Relaxed structures from a DFT study of an N vacancy near the interface of SiO2 on Si3N4

They can include metastable forms and reference structures, such as a clean host or a free molecule. Learned potentials proposed many of the starting structures, and made any amorphous part.

A periodic cell (H22N161O150Si194, charge -1), relaxed in HSE06:
527
Lattice="11.3 11.3 0 -11.3 11.3 0 0.0291 0.0511 25.4063" pbc="T T T"
O -5.018 10.134 0.131
O 6.271 10.135 0.134
Si 6.797 8.601 0.235
O -2.314 5.969 0.33
Si -4.414 8.628 0.251
Si -8.089 9.728 0.31
O -0.781 10.627 0.291
O 10.426 10.558 0.328
Si 1.099 7.914 0.393
Si 3.173 9.76 0.388
O -2.288 17.18 0.353
N 1.778 17.796 0.351
N -0.611 19.17 0.432
N -0.596 7.924 0.552
Si -1.662 2.236 0.66
Si -1.67 13.623 0.674
O -0.174 2.879 0.817
O 4.99 5.887 0.826
N -7.114 8.366 0.813
O 5.006 17.226 0.782
N 4.116 8.347 0.864
O -0.219 14.319 0.922
N 1.661 20.583 0.876
Si 1.172 1.926 0.992
N 1.658 9.396 1.049
N -7.516 11.137 1.089
N 3.791 11.192 1.099
Si 1.151 13.395 1.078
Si -5.171 16.077 1.097
Si 6.142 16.108 1.074
Si 3.533 3.712 1.219
Si 1.5 5.792 1.201
N -2.966 3.113 1.274
Si -5.785 10.905 1.287
Si 5.509 10.935 1.279
N -3.014 14.443 1.289
Si 3.492 15.176 1.337
Si -1.304 6.642 1.423
Si -1.308 17.915 1.41
N -5.011 12.322 1.635
N 6.28 12.361 1.613
O -8.719 13.746 1.58
O 2.559 13.899 1.699
N -6.181 14.779 1.742
N 5.099 14.836 1.719
N -4.673 7.963 1.832
N 6.583 7.967 1.832
Si -0.678 11.2 1.844
N -2.023 12.239 1.776
N 9.267 12.184 1.828
N -0.1 5.48 1.863
Si 10.599 11.118 1.879
N -0.095 16.84 2.018
Si 1.525 17.466 1.977
N 2.714 4.927 2.111
Si -3.514 12.926 2.055
Si 7.787 12.923 2.065
N 0.665 0.86 2.198
N 0.664 12.265 2.225
N 2.733 16.313 2.348
N -4.176 5.289 2.416
Si -6.265 8.417 2.373
Si 5 8.448 2.401
N -4.197 16.588 2.438
Si 1.296 20.516 2.576
Si 1.252 9.354 2.748
Si -5.758 13.44 2.744
Si 5.539 13.489 2.721
Si -3.229 3.914 2.784
N -6.094 10.053 2.803
N 5.21 10.093 2.797
Si -3.262 15.212 2.814
N -2.153 7.083 2.912
N -0.385 9.957 2.921
Si -7.538 11.021 2.884
Si 3.777 11.092 2.898
Si -3.938 18.23 2.947
N -2.177 18.417 2.888
H -1.032 20.342 2.935
N -0.332 21.071 2.856
Si -3.899 6.922 2.956
H -1.05 9.21 3.054
N 1.474 18.871 3.084
N 1.306 7.841 3.34
Si -0.277 4.652 3.377
N -4.198 13.844 3.417
N 7.101 13.875 3.395
H 3.387 7.27 3.538
N -8.921 10.201 3.507
Si -0.317 15.951 3.471
H 3.635 18.183 3.477
N 0.918 3.451 3.623
N 2.407 10.357 3.567
N -6.981 12.557 3.632
N 4.333 12.624 3.648
N -1.775 3.871 3.706
Si 2.404 4.338 3.695
N -6.893 7.495 3.69
N 4.349 7.546 3.705
N 0.885 14.77 3.748
N -1.804 15.177 3.742
Si 0.718 1.734 3.784
Si 0.711 13.038 3.85
Si 2.39 15.575 3.853
H -1.566 1.887 4.064
H -1.579 13.191 4.103
N -0.819 1.326 4.44
Si -1.621 6.695 4.53
N -0.825 12.653 4.495
Si -1.668 18.036 4.524
N 2.417 5.721 4.639
N -0.137 5.94 4.608
N -4.467 7.381 4.581
N 6.775 7.375 4.563
Si 1.306 6.974 4.708
N 2.407 16.998 4.743
N -0.152 17.336 4.651
Si 1.336 18.249 4.729
N 3.429 3.569 4.873
N -9.346 12.472 4.873
N 1.955 12.524 4.964
N 3.449 14.867 4.997
N -2.862 5.544 5.117
Si -9.414 10.751 5.084
Si -7.791 13.211 5.06
Si 3.536 13.205 5.117
N -2.878 16.87 5.107
Si -6.049 7.225 5.159
Si 5.189 7.22 5.154
Si 1.912 10.791 5.153
H -3.865 13.764 5.198
H 7.429 13.777 5.191
Si -2.234 4.019 5.428
Si -2.272 15.342 5.459
N 0.341 10.461 5.699
N 0.32 21.737 5.658
N -2.017 7.767 5.845
Si -1.005 11.635 5.79
Si 10.282 11.64 5.763
N -2.078 19.103 5.82
Si 3.272 5.006 5.877
Si -3.5 6.844 5.915
N 8.08 14.017 5.946
Si -3.554 18.161 5.898
N 4.835 5.676 6.013
N -3.231 14.028 5.962
Si 3.311 16.319 5.963
N 4.869 16.993 6.026
N -8.235 10.167 6.223
N 1.856 19.023 6.218
H -0.379 4.927 6.323
N 1.862 7.661 6.266
N 3.056 10.152 6.291
N -2.365 10.688 6.267
N 8.917 10.705 6.26
H -5.759 10.716 6.385
H 5.551 10.675 6.434
H -0.478 16.353 6.382
N -6.234 8.303 6.546
N -1.093 4.28 6.635
N 5.039 8.282 6.564
N 4.189 12.846 6.691
N -7.145 12.878 6.653
N -1.14 15.641 6.664
Si 3.325 8.517 6.824
Si -7.943 8.551 6.791
Si -1.996 9.085 6.878
Si -7.031 11.172 6.937
Si -2.028 20.401 6.872
Si 4.281 11.138 6.984
N -0.577 0.861 7.312
N 2.279 5.145 7.334
N -4.295 6.569 7.391
Si 0.346 10.654 7.402
N -0.589 12.163 7.35
N 2.288 16.487 7.377
Si -5.533 16.583 7.414
Si 5.8 16.586 7.426
N -4.32 17.865 7.38
Si 0.341 21.946 7.363
Si -3.833 13.805 7.546
Si 7.477 13.804 7.534
N -5.241 14.855 7.636
N 6.071 14.858 7.642
N -3.601 9.172 7.723
N 7.676 9.18 7.718
Si -3.311 10.903 7.732
Si 7.971 10.911 7.733
Si 1.839 18.11 7.74
Si 1.852 6.767 7.755
Si -4.969 8.15 7.835
Si 6.309 8.146 7.836
N -4.501 12.177 7.9
N 6.795 12.188 7.917
N -0.554 20.589 7.932
N -0.543 9.287 7.955
N -9.677 11.508 8.126
Si -6.626 13.863 8.068
Si 4.685 13.861 8.087
Si -1.036 3.798 8.232
N 1.625 11.528 8.159
Si -1.052 15.113 8.247
N 0.593 3.155 8.28
N 0.583 14.475 8.273
N 3.176 19.008 8.32
Si 0.531 1.496 8.403
N 3.175 7.675 8.364
Si 0.529 12.812 8.421
N -2.37 2.726 8.5
N -2.378 14.034 8.511
Si 1.967 4.063 8.61
Si 1.96 15.376 8.626
N -7.088 10.865 8.667
N 4.217 10.863 8.714
N 4.913 16.852 8.846
N 4.912 5.536 8.856
N 0.593 6.943 8.948
N -8.031 14.386 8.878
N 3.267 14.396 8.88
N 0.589 18.263 8.935
N -2.428 11.173 9.182
N 8.874 11.166 9.173
Si -5.637 11.68 9.211
Si 5.666 11.688 9.239
Si 0.249 8.596 9.291
Si 0.232 19.915 9.282
Si -6.993 7.026 9.43
Si -8.708 10.976 9.41
Si 2.594 10.979 9.436
Si 4.315 7.009 9.451
N 5.631 8.146 9.464
N -5.676 8.159 9.452
N -1.068 4.857 9.585
Si -1.889 12.766 9.572
Si 9.409 12.761 9.564
N -1.078 16.177 9.591
H -5.991 16.278 9.601
H 5.287 16.296 9.605
N -6.199 13.167 9.692
N 5.099 13.177 9.712
N 1.688 20.856 9.848
N 1.695 9.554 9.863
N -0.213 1.259 9.961
N -0.211 12.583 9.982
H -1.914 4.82 10.133
N 1.727 4.837 10.148
H -1.919 16.143 10.146
Si 0.258 5.738 10.199
N 1.713 16.144 10.16
Si 0.253 17.054 10.195
N -4.84 10.662 10.287
N 6.468 10.658 10.297
Si -7.73 13.596 10.402
Si 3.563 13.603 10.412
Si -3.254 11.193 10.666
Si 8.056 11.183 10.664
N -8.889 12.292 10.653
N 2.411 12.299 10.678
Si -5.425 9.148 10.828
Si 5.877 9.142 10.835
N -0.384 8.675 10.887
N -0.395 19.988 10.879
N 3.886 6.483 11.046
H -2.489 7.032 11.037
N -2.856 12.885 10.973
N 8.445 12.879 10.964
N 3.872 17.8 11.024
H -2.496 18.341 11.032
Si 2.938 5.019 11.342
Si 2.933 16.33 11.342
Si 0.655 0.857 11.355
Si 0.655 12.158 11.375
Si 1.177 20.514 11.445
Si 1.181 9.208 11.458
N -7.63 14.767 11.708
N 3.663 14.781 11.708
N -0.118 6.246 11.842
Si -1.312 7.53 11.762
N -0.124 17.562 11.834
Si -1.323 18.844 11.758
O 7.06 8.746 11.913
O -4.242 8.75 11.904
N -6.816 9.173 11.906
N 4.485 9.164 11.912
N -2.591 10.763 12.218
N 8.711 10.762 12.221
Si -7.53 7.642 12.305
Si 3.776 7.631 12.318
N -10.344 10.676 12.261
N 0.953 10.669 12.276
N 2.05 8.015 12.401
N 2.044 19.323 12.387
Si -2.214 12.473 12.481
Si 9.086 12.473 12.473
N -0.509 1.589 12.582
N -0.51 12.886 12.602
O 2.242 5.413 12.772
O 2.242 16.727 12.773
Si 1.166 6.615 12.936
O -5.699 16.027 12.945
O 5.595 16.038 12.931
Si 1.161 17.924 12.923
Si -3.851 9.939 12.984
Si 7.45 9.937 12.99
N -5.202 11.061 13.026
N 6.096 11.055 13.028
Si 4.521 14.829 13.248
N -1.679 8.157 13.313
Si -6.674 10.238 13.307
Si 4.623 10.231 13.309
Si -6.781 14.825 13.253
N -1.689 19.465 13.31
H -1.114 8.974 13.514
O -8.024 11.113 13.51
O 3.27 11.101 13.521
H -1.123 20.282 13.513
O 8.038 12.947 13.647
O -5.895 13.535 13.6
O 5.408 13.536 13.574
N -6.642 7.057 13.745
O -3.257 12.944 13.661
N 4.667 7.049 13.757
Si -9.586 10.741 13.779
Si 1.708 10.728 13.798
Si -5.293 5.963 13.902
O -3.845 6.751 13.878
Si -4.784 12.444 13.949
Si 6.513 12.445 13.938
Si -5.29 17.252 13.92
O -3.841 18.042 13.901
Si 0.106 1.868 14.127
Si 0.115 13.164 14.143
O 1.14 3.095 14.224
O 1.177 14.37 14.221
O 0.863 6.881 14.521
Si -2.883 7.936 14.505
O 0.846 18.189 14.503
Si -2.882 19.237 14.514
O 3.577 3.718 14.606
N -3.716 9.439 14.631
N 7.583 9.442 14.642
O -10.354 11.869 14.604
O 0.936 11.854 14.622
O 3.597 15.007 14.616
O 1.516 9.42 14.7
O 1.517 20.729 14.67
N -6.434 9.546 14.892
N 4.866 9.541 14.893
O -1.079 2.081 15.182
Si -6.775 7.921 15.236
Si 4.54 7.915 15.246
O -1.049 13.425 15.211
O -5.101 5.159 15.307
O -5.11 16.452 15.329
Si 2.228 3.285 15.424
Si 2.249 14.564 15.433
Si 1.536 19.326 15.449
Si 1.552 8.014 15.478
O -4.888 11.826 15.461
O 6.406 11.835 15.454
Si -4.991 10.187 15.616
Si 6.299 10.197 15.616
O 3.075 7.628 15.837
O 3.055 18.941 15.824
O -2.193 7.752 15.952
O -2.17 19.052 15.951
O -8.888 13.166 16.239
O -5.665 7.392 16.321
O 5.653 7.393 16.333
O 2.417 13.149 16.267
O 1.53 4.356 16.475
O 1.555 15.654 16.466
Si -4.968 5.961 16.698
Si -4.953 17.261 16.716
Si -1.08 1.96 16.784
O -0.786 5.804 16.828
Si -1.047 13.267 16.811
O -0.78 17.075 16.818
O 0.871 8.211 16.923
O 0.817 19.535 16.871
Si -2.005 6.781 17.227
O -5.091 9.95 17.227
O 6.161 9.972 17.226
O 8.743 12.813 17.184
O -2.54 12.856 17.193
Si -1.981 18.074 17.221
O 0.084 0.972 17.283
O -3.476 6.081 17.317
O 0.088 12.229 17.282
O -3.452 17.38 17.312
Si 0.193 4.649 17.393
Si -9.611 12.187 17.367
Si 1.692 12.167 17.401
Si 0.231 15.953 17.397
O -0.768 3.368 17.461
O 1.972 10.547 17.549
O -9.356 10.564 17.483
O -0.685 14.645 17.529
O 5.471 16.414 17.727
O -5.785 16.428 17.778
Si 1.194 20.544 18.098
Si 1.232 9.214 18.162
O -6.582 14.072 18.319
O 4.675 14.095 18.388
Si -5.433 10.752 18.6
Si 5.824 10.761 18.607
Si -3.302 13.073 18.589
Si 7.962 13.073 18.563
O 7.269 14.537 18.593
O -1.63 18.784 18.648
O -1.661 7.492 18.651
O -6.893 11.438 18.687
O 4.375 11.464 18.749
O -4.442 11.986 18.727
O 6.823 11.989 18.724
O -9.006 12.851 18.715
O -4.003 14.535 18.661
Si 5.799 15.209 18.735
O -0.238 20.98 18.728
O -0.208 9.66 18.758
O 2.26 12.864 18.751
Si -5.487 15.189 18.755
O 0.534 5.019 18.91
O 0.598 16.389 18.892
Si -7.432 12.918 19.076
Si 3.826 12.939 19.142
O 2.069 19.695 19.193
O 2.066 8.367 19.302
Si -1.339 20.114 19.549
Si -1.336 8.812 19.554
O -2.215 12.749 19.731
O 9.02 12.78 19.737
O 8.525 9.502 19.798
O -2.744 9.561 19.768
O -5.262 9.829 19.927
O 6.003 9.804 19.904
O -5.619 15.869 20.204
O 5.738 15.944 20.163
O 3.822 17.874 20.212
O 3.759 6.477 20.285
Si 0.705 4.867 20.508
Si 0.736 16.259 20.494
Si 2.484 18.771 20.48
Si 2.435 7.39 20.577
O -7.314 13.376 20.613
O 1.836 3.725 20.679
O 3.925 13.402 20.684
O 1.844 15.104 20.718
O 1.235 6.344 20.95
Si -3.928 9.823 20.857
Si 7.316 9.781 20.858
O 1.302 17.73 20.921
O -0.699 20.022 21.049
Si 4.765 5.515 21.139
O -0.733 8.681 21.062
Si 4.831 16.922 21.076
O -0.662 4.413 21.303
Si -2.296 12.239 21.267
Si 8.908 12.246 21.261
O -0.651 15.825 21.268
O -3.617 11.296 21.506
O 7.616 11.263 21.493
Si -8.196 14.416 21.479
Si 3.134 14.541 21.512
O -1.042 11.291 21.647
O 10.185 11.323 21.607
O 2.841 19.762 21.719
O 2.781 8.274 21.894
O 3.942 4.408 22.003
O -5.526 6.542 21.979
O 7.152 8.649 22.002
O -4.031 8.687 22.001
O -2.307 13.663 22.044
O 3.994 15.842 21.95
O 5.701 6.437 22.051
O 8.866 13.654 22.067
Si -0.495 21.233 22.142
Si -0.49 9.861 22.181
O 1.078 21.56 22.378
Si -1.3 3.453 22.485
O 1.076 10.074 22.493
Si -1.26 14.843 22.453
O -8.729 13.468 22.653
O 2.659 13.775 22.823
Si -4.485 7.384 22.875
Si 6.709 7.358 22.906
O -0.107 2.49 22.984
O -0.006 14.009 23.01
Si 2.158 20.509 22.97
O -3.219 6.437 23.24
Si 2.129 9.041 23.165
O -3.274 17.792 23.299
O -1.215 9.359 23.52
O -1.215 20.735 23.493
Si 1.366 2.661 23.582
O 1.507 4.316 23.612
O -2.004 15.643 23.648
O -1.959 4.291 23.71
Si 1.414 14.271 23.693
O 1.458 15.95 23.737
O 1.245 19.452 23.797
O 3.672 17.868 24.014
O -8.102 9.823 24.062
O 3.181 9.807 24.142
O 3.492 6.431 24.211
O 1.346 8.023 24.154
Si -2.96 5.353 24.432
N -5.166 7.778 24.397
N 5.995 7.757 24.409
Si -2.994 16.658 24.435
Si 2.498 5.15 24.607
Si 2.531 16.835 24.589
H 9.466 13.074 24.715
H -1.769 13.211 24.703
O 1.496 1.66 24.848
O 1.513 13.237 24.93
O 3.555 3.962 25.027
O -4.372 4.754 25.012
O -4.393 16.057 25.024
Si -6.584 7.175 25.135
Si -1.314 9.268 25.128
Si -1.406 20.54 25.083
Si 4.607 7.117 25.204
O 3.339 15.567 25.195
O 8.376 8.822 25.312
O -2.85 8.932 25.397
Si 1.046 19.309 25.39
